Relaxed structures: Sr0.5Pb0.5SnO3/SrSnO3 on Ba0.5Ca0.5HfO3(001)

Each layer is strained to the substrate's lattice, and an alloy is one ordered cell. In a superlattice, the layers' middles were held while the interfaces relaxed.

Bulk SrSnO3, strained in its (001) plane, started from a⁻a⁻c⁺ tilts (SrSnO3), relaxed in r2SCAN:
{"group": "Pnma", "cell": {"a": 5.774, "b": 8.035, "c": 5.774}, "sites": [["O", "4c", 0.0144, 0.25, 0.0701], ["O", "8d", 0.2212, 0.0365, 0.7208], ["Sn", "4a", 0, 0, 0], ["Sr", "4c", 0.0259, 0.75, 0.4945]]}

Bulk SrSnO3, strained in its (001) plane, started from a⁻a⁻c⁻ tilts (SrSnO3), relaxed in r2SCAN:
{"group": "C2/c", "cell": {"a": 9.883, "b": 5.774, "c": 5.774, "beta": 125.75}, "sites": [["O", "4e", 0, 0.1763, 0.25], ["O", "8f", 0.2101, 0.4999, 0.2101], ["Sn", "4d", 0.25, 0.25, 0.5], ["Sr", "4e", 0, 0.2575, 0.75]]}

A superlattice of the two layers (72 O, 6 Pb, 24 Sn and 18 Sr atoms), relaxed in r2SCAN:
120
Lattice="5.774 0 0 0 5.774 0 0 0 48.3078" pbc="T T T"
Sn 0.007 0.01 0.005
Sn 2.876 2.883 -0.002
O 4.155 1.269 0.275
O 4.486 4.174 0.284
O 0.401 0.043 2.02
Pb 5.708 2.805 2.012
O 2.504 2.953 2.017
Sr 2.915 5.64 2.015
O 4.454 4.207 3.715
O 4.159 1.275 3.757
Sn 2.887 2.885 4.036
Sn 0 5.773 4.037
O 1.611 4.493 4.315
O 1.32 1.565 4.355
Sr 2.863 0.125 6.053
O 3.274 2.831 6.053
Pb 0.066 2.973 6.053
O 5.375 5.719 6.054
O 1.319 1.567 7.751
O 1.612 4.495 7.795
Sn 0 0 8.071
Sn 2.887 2.887 8.071
O 4.162 1.279 8.347
O 4.455 4.207 8.391
O 0.398 0.058 10.089
Pb 5.709 2.8 10.089
O 2.5 2.94 10.089
Sr 2.911 5.649 10.089
O 4.162 1.279 11.831
O 4.455 4.207 11.786
Sn 0 0 12.107
Sn 2.887 2.887 12.107
O 1.319 1.567 12.427
O 1.612 4.495 12.383
Sr 2.863 0.125 14.125
O 3.274 2.834 14.125
Pb 0.065 2.974 14.125
O 5.376 5.716 14.125
O 1.32 1.567 15.822
O 1.612 4.494 15.864
Sn 0 0 16.141
Sn 2.887 2.887 16.141
O 4.162 1.28 16.417
O 4.455 4.207 16.46
O 0.399 0.052 18.157
Pb 5.708 2.803 18.158
O 2.5 2.944 18.158
Sr 2.912 5.649 18.158
O 4.165 1.282 19.895
O 4.453 4.21 19.855
Sn 0.001 0.002 20.173
Sn 2.887 2.888 20.175
O 1.325 1.562 20.495
O 1.612 4.494 20.456
Sr 2.858 0.136 22.194
O 3.273 2.822 22.193
Pb 0.065 2.985 22.198
O 5.373 5.715 22.189
O 1.293 1.594 23.922
O 1.618 4.501 23.931
Sn 2.899 2.89 24.209
Sn 5.767 5.766 24.203
O 4.166 1.28 24.502
O 4.479 4.185 24.534
O 0.403 0.087 26.213
Sr 5.743 2.736 26.218
O 2.481 2.96 26.216
Sr 2.916 5.629 26.223
O 4.163 1.277 27.934
O 4.5 4.163 27.933
Sn 2.888 2.887 28.224
Sn 0 5.773 28.222
O 1.275 1.609 28.516
O 1.614 4.498 28.512
Sr 2.856 0.149 30.232
O 3.291 2.804 30.231
Sr 0.032 3.036 30.231
O 5.37 5.689 30.231
O 1.275 1.61 31.946
O 1.612 4.497 31.946
Sn 0 0 32.239
Sn 2.887 2.887 32.239
O 4.162 1.277 32.532
O 4.499 4.164 32.532
O 0.405 0.083 34.247
Sr 5.742 2.737 34.247
O 2.482 2.97 34.247
Sr 2.919 5.624 34.247
O 4.162 1.277 35.963
O 4.499 4.164 35.963
Sn 0 0 36.256
Sn 2.887 2.887 36.256
O 1.275 1.61 36.549
O 1.612 4.497 36.549
Sr 2.855 0.15 38.265
O 3.292 2.804 38.265
Sr 0.032 3.037 38.265
O 5.369 5.691 38.265
O 1.275 1.61 39.98
O 1.613 4.497 39.981
Sn 0 0 40.274
Sn 2.887 2.887 40.273
O 4.161 1.276 40.566
O 4.5 4.163 40.566
O 0.403 0.084 42.282
Sr 5.743 2.737 42.282
O 2.484 2.969 42.282
Sr 2.919 5.624 42.282
O 4.161 1.275 44.002
O 4.5 4.163 43.998
Sn 0 0 44.292
Sn 2.887 2.887 44.29
O 1.274 1.611 44.582
O 1.612 4.496 44.579
Sr 2.858 0.145 46.293
O 3.293 2.812 46.299
Sr 0.03 3.039 46.296
O 5.373 5.685 46.302
O 1.298 1.586 47.981
O 1.61 4.492 48.015
